Relaxed point defects in Y3Ni4Ge4 (Immm)

Each is one defect in a periodic cell, named by the atoms that it adds and removes. Nearby atoms may have rearranged, and its site needn't be the most stable one. Unless it was free, the lattice is the bulk crystal's, which may come from another functional.

One Y vacancy (Ge36Ni36Y26), relaxed in r2SCAN:
98
Lattice="11.9456 0 0 -5.9728 -6.1238 11.7494 0 -24.4953 23.4988" pbc="T T T"
Y -0.002 -2.05 3.503
Y 3.984 -2.05 3.503
Y 7.964 -2.032 3.518
Ge 1.991 -4.082 4.632
Ge 5.972 -4.081 4.627
Ge 9.955 -4.081 4.627
Ni 1.991 -6.124 5.884
Ni 5.968 -6.124 5.88
Ni 9.96 -6.124 5.88
Ni -0.002 -4.072 5.877
Ni 3.984 -4.072 5.877
Ni 7.964 -4.08 5.875
Ge 0.004 -6.124 7.131
Ge 3.978 -6.124 7.131
Ge 7.964 -6.124 7.125
Y 1.991 -8.167 8.244
Y 5.971 -8.173 8.239
Y 9.957 -8.173 8.239
Ni -0.036 -6.124 9.451
Ni 4.018 -6.124 9.451
Ni 7.964 -6.124 9.45
Ge 0.027 -8.153 10.509
Ge 3.955 -8.153 10.509
Ge 7.964 -8.169 10.504
Y 1.991 -10.198 11.746
Y 5.962 -10.213 11.738
Y 9.966 -10.213 11.738
Y -5.966 -6.124 11.748
Y -1.997 -6.124 11.748
Ge -0.02 -12.248 12.963
Ge 4.002 -12.248 12.963
Ge 7.964 -12.248 13.004
Ge -3.982 -8.173 12.999
Ge 0 -8.165 13.001
Ge 3.982 -8.165 13.001
Ni 0.046 -14.282 14.05
Ni 3.936 -14.282 14.05
Ni 7.964 -14.289 14.059
Ni -3.982 -10.206 14.059
Ni 0.046 -10.213 14.05
Ni 3.936 -10.213 14.05
Y 1.991 -12.248 15.246
Y -1.987 -12.248 15.257
Y 5.969 -12.248 15.257
Ge 0 -14.291 16.377
Ge 3.982 -14.291 16.377
Ge 7.964 -14.29 16.381
Ni 5.991 -18.372 17.626
Ni 9.936 -18.372 17.626
Ni -0.013 -16.332 17.633
Ni 3.995 -16.332 17.633
Ni 7.964 -16.341 17.641
Ni -1.989 -14.3 17.626
Ni 1.991 -14.292 17.624
Ni 5.971 -14.3 17.626
Ge -2.009 -16.35 18.884
Ge 1.991 -16.341 18.875
Ge 5.991 -16.35 18.884
Y -0.019 -18.372 19.994
Y 4 -18.372 19.994
Ni 1.991 -20.415 21.199
Ni 5.932 -20.429 21.194
Ni 9.995 -20.429 21.194
Ni -1.951 -16.314 21.194
Ni 1.991 -16.328 21.199
Ni 5.932 -16.314 21.194
Ge -2.075 -18.372 22.195
Ge 6.057 -18.372 22.195
Ge 1.991 -22.45 22.253
Ge 5.999 -22.466 22.258
Ge 9.928 -22.466 22.258
Ge 1.991 -18.372 22.251
Y 7.964 -24.495 23.523
Y -0.011 -20.406 23.487
Y 3.993 -20.406 23.487
Y 7.964 -20.421 23.496
Ge 1.991 -22.447 24.748
Ge -1.991 -22.454 24.751
Ge 5.973 -22.454 24.751
Ni -1.941 -24.495 25.81
Ni 1.991 -24.495 25.796
Ni 5.923 -24.495 25.81
Y -3.982 -22.463 27.017
Y -0.002 -22.445 27.002
Y 3.984 -22.445 27.002
Ge -1.979 -24.495 28.133
Ge 1.991 -24.495 28.11
Ge 5.961 -24.495 28.133
Ni -1.978 -26.535 29.383
Ni 1.991 -26.526 29.391
Ni 5.96 -26.535 29.383
Ni -3.982 -24.495 29.359
Ge -3.982 -26.526 30.625
Ge 0.018 -26.517 30.633
Ge 3.964 -26.517 30.633
Y -1.989 -28.57 31.738
Y 1.991 -28.576 31.742
Y 5.971 -28.57 31.738

One Ni vacancy (Ge36Ni35Y27, net moment 1 μB), relaxed in r2SCAN:
98
Lattice="11.9456 0 0 -5.9728 -6.1238 11.7494 0 -24.4953 23.4988" pbc="T T T"
Y 3.98 -2.026 3.524
Y 7.966 -2.026 3.524
Y 0 -2.05 3.567
Ge 2 -4.105 4.617
Ge 5.973 -4.077 4.612
Ge 9.946 -4.105 4.617
Ni 1.99 -6.124 5.892
Ni 5.973 -6.124 5.881
Ni 9.956 -6.124 5.892
Ni 0 -4.108 5.862
Ni 3.988 -4.083 5.874
Ni 7.958 -4.083 5.874
Ge 0 -6.124 7.148
Ge 3.981 -6.124 7.139
Ge 7.964 -6.124 7.139
Y 1.993 -8.163 8.242
Y 9.953 -8.163 8.242
Y 5.973 -8.157 8.254
Ni 0 -6.124 9.469
Ni 3.997 -6.124 9.461
Ni 7.949 -6.124 9.461
Ge 0 -8.18 10.486
Ge 3.984 -8.161 10.524
Ge 7.962 -8.161 10.524
Y -1.989 -10.203 11.748
Y 1.989 -10.203 11.748
Y 5.973 -10.208 11.753
Ge 0 -12.248 12.977
Ge 3.971 -12.248 12.994
Ge 7.974 -12.248 12.994
Ge -3.984 -8.154 13.027
Ge 0 -8.166 12.998
Ge 3.984 -8.154 13.027
Ni 0 -14.284 14.042
Ni 3.985 -14.288 14.05
Ni 7.961 -14.288 14.05
Ni -3.985 -10.207 14.05
Ni 0 -10.211 14.042
Ni 3.985 -10.207 14.05
Y 5.973 -12.248 15.243
Y -1.976 -12.248 15.252
Y 1.976 -12.248 15.252
Ge 0 -14.294 16.362
Ge 3.973 -14.266 16.366
Ge 7.973 -14.266 16.366
Ni 1.993 -18.372 17.627
Ni 9.953 -18.372 17.627
Ni 0 -16.328 17.628
Ni 3.936 -16.282 17.638
Ni 8.009 -16.282 17.638
Ni -1.985 -14.289 17.623
Ni 1.985 -14.289 17.623
Ni 5.973 -14.263 17.612
Ge 5.973 -16.32 18.786
Ge -1.97 -16.326 18.899
Ge 1.97 -16.326 18.899
Y 3.984 -18.372 19.947
Y 7.962 -18.372 19.947
Y 0 -18.372 19.996
Ni 5.973 -20.398 21.125
Ni 5.973 -16.345 21.125
Ni 2.002 -20.419 21.216
Ni 9.944 -20.419 21.216
Ni -2.002 -16.324 21.216
Ni 2.002 -16.324 21.216
Ge 5.973 -22.439 22.236
Ge -2.003 -18.372 22.248
Ge 2.003 -18.372 22.248
Ge 5.973 -18.372 22.227
Ge 1.989 -22.458 22.273
Ge 9.957 -22.458 22.273
Y 0 -24.495 23.513
Y 3.975 -24.495 23.521
Y 7.971 -24.495 23.521
Y 0 -20.411 23.503
Y 3.984 -20.416 23.497
Y 7.962 -20.416 23.497
Ge 5.973 -22.454 24.747
Ge -1.989 -22.465 24.777
Ge 1.989 -22.465 24.777
Ni 5.973 -24.495 25.796
Ni -1.867 -24.495 25.888
Ni 1.867 -24.495 25.888
Y -3.98 -22.47 27.023
Y 3.98 -22.47 27.023
Y 0 -22.446 27.065
Ge 5.973 -24.495 28.122
Ge -1.942 -24.495 28.241
Ge 1.942 -24.495 28.241
Ni -2.037 -26.585 29.387
Ni 2.037 -26.585 29.387
Ni 5.973 -26.538 29.378
Ge 0 -26.546 30.535
Ge -4.003 -26.541 30.648
Ge 4.003 -26.541 30.648
Y -1.993 -28.58 31.741
Y 1.993 -28.58 31.741
Y 5.973 -28.586 31.753

One Ge vacancy (Ge35Ni36Y27), relaxed in r2SCAN:
98
Lattice="11.9456 0 0 -5.9728 -6.1238 11.7494 0 -24.4953 23.4988" pbc="T T T"
Y 0 -2.047 3.506
Y 3.981 -2.047 3.519
Y 7.965 -2.047 3.519
Ge 1.989 -4.089 4.625
Ge 5.973 -4.091 4.612
Ge 9.957 -4.089 4.625
Ni 1.996 -6.124 5.886
Ni 5.973 -6.124 5.89
Ni 9.95 -6.124 5.886
Ni 0 -4.062 5.898
Ni 3.985 -4.084 5.87
Ni 7.961 -4.084 5.87
Ge 0 -6.124 7.127
Ge 3.984 -6.124 7.137
Ge 7.961 -6.124 7.137
Y 1.992 -8.168 8.248
Y 5.973 -8.178 8.244
Y 9.954 -8.168 8.248
Ni 0 -6.124 9.472
Ni 3.964 -6.124 9.455
Ni 7.982 -6.124 9.455
Ge 0 -8.202 10.521
Ge 3.989 -8.17 10.505
Ge 7.956 -8.17 10.505
Y 5.973 -10.212 11.729
Y 5.973 -6.124 11.741
Y -1.976 -10.209 11.777
Y 1.976 -10.209 11.777
Ge 0 -12.248 12.91
Ge 4.001 -12.248 12.999
Ge 7.945 -12.248 12.999
Ge -3.975 -8.17 12.999
Ge 0 -8.155 13.017
Ge 3.975 -8.17 12.999
Ni 0 -14.27 14.038
Ni 3.985 -14.287 14.049
Ni 7.961 -14.287 14.049
Ni -3.985 -10.208 14.049
Ni 0 -10.225 14.038
Ni 3.985 -10.208 14.049
Y -1.984 -12.248 15.231
Y 1.984 -12.248 15.231
Y 5.973 -12.248 15.276
Ge 0 -14.28 16.362
Ge 3.984 -14.283 16.374
Ge 7.962 -14.283 16.374
Ni 1.992 -18.372 17.629
Ni 9.954 -18.372 17.629
Ni 0 -16.316 17.639
Ni 3.992 -16.328 17.627
Ni 7.954 -16.328 17.627
Ni -1.988 -14.288 17.619
Ni 1.988 -14.288 17.619
Ni 5.973 -14.31 17.647
Ge 5.973 -16.355 18.885
Ge -1.996 -16.33 18.88
Ge 1.996 -16.33 18.88
Y 0 -18.372 19.988
Y 3.997 -18.372 19.983
Y 7.949 -18.372 19.983
Ni 2.094 -20.41 21.202
Ni 9.852 -20.41 21.202
Ni 5.973 -20.309 21.224
Ni 5.973 -16.434 21.224
Ni -2.094 -16.333 21.202
Ni 2.094 -16.333 21.202
Ge -2.019 -18.372 22.247
Ge 2.019 -18.372 22.247
Ge 1.984 -22.449 22.254
Ge 5.973 -22.417 22.271
Ge 9.962 -22.449 22.254
Y 3.979 -24.495 23.507
Y 7.966 -24.495 23.507
Y -3.997 -20.41 23.526
Y 0 -20.407 23.478
Y 3.997 -20.41 23.526
Ge -1.998 -22.449 24.749
Ge 1.998 -22.449 24.749
Ge 5.973 -22.464 24.767
Ni -1.959 -24.495 25.795
Ni 1.959 -24.495 25.795
Ni 5.973 -24.495 25.814
Y -3.981 -22.448 27.018
Y 0 -22.449 27.005
Y 3.981 -22.448 27.018
Ge -2.001 -24.495 28.118
Ge 2.001 -24.495 28.118
Ge 5.973 -24.495 28.134
Ni 0 -24.495 29.336
Ni 5.973 -26.551 29.389
Ni -1.981 -26.539 29.376
Ni 1.981 -26.539 29.376
Ge -3.977 -26.537 30.629
Ge 0 -26.512 30.634
Ge 3.977 -26.537 30.629
Y -1.992 -28.576 31.747
Y 1.992 -28.576 31.747
Y 5.973 -28.565 31.743
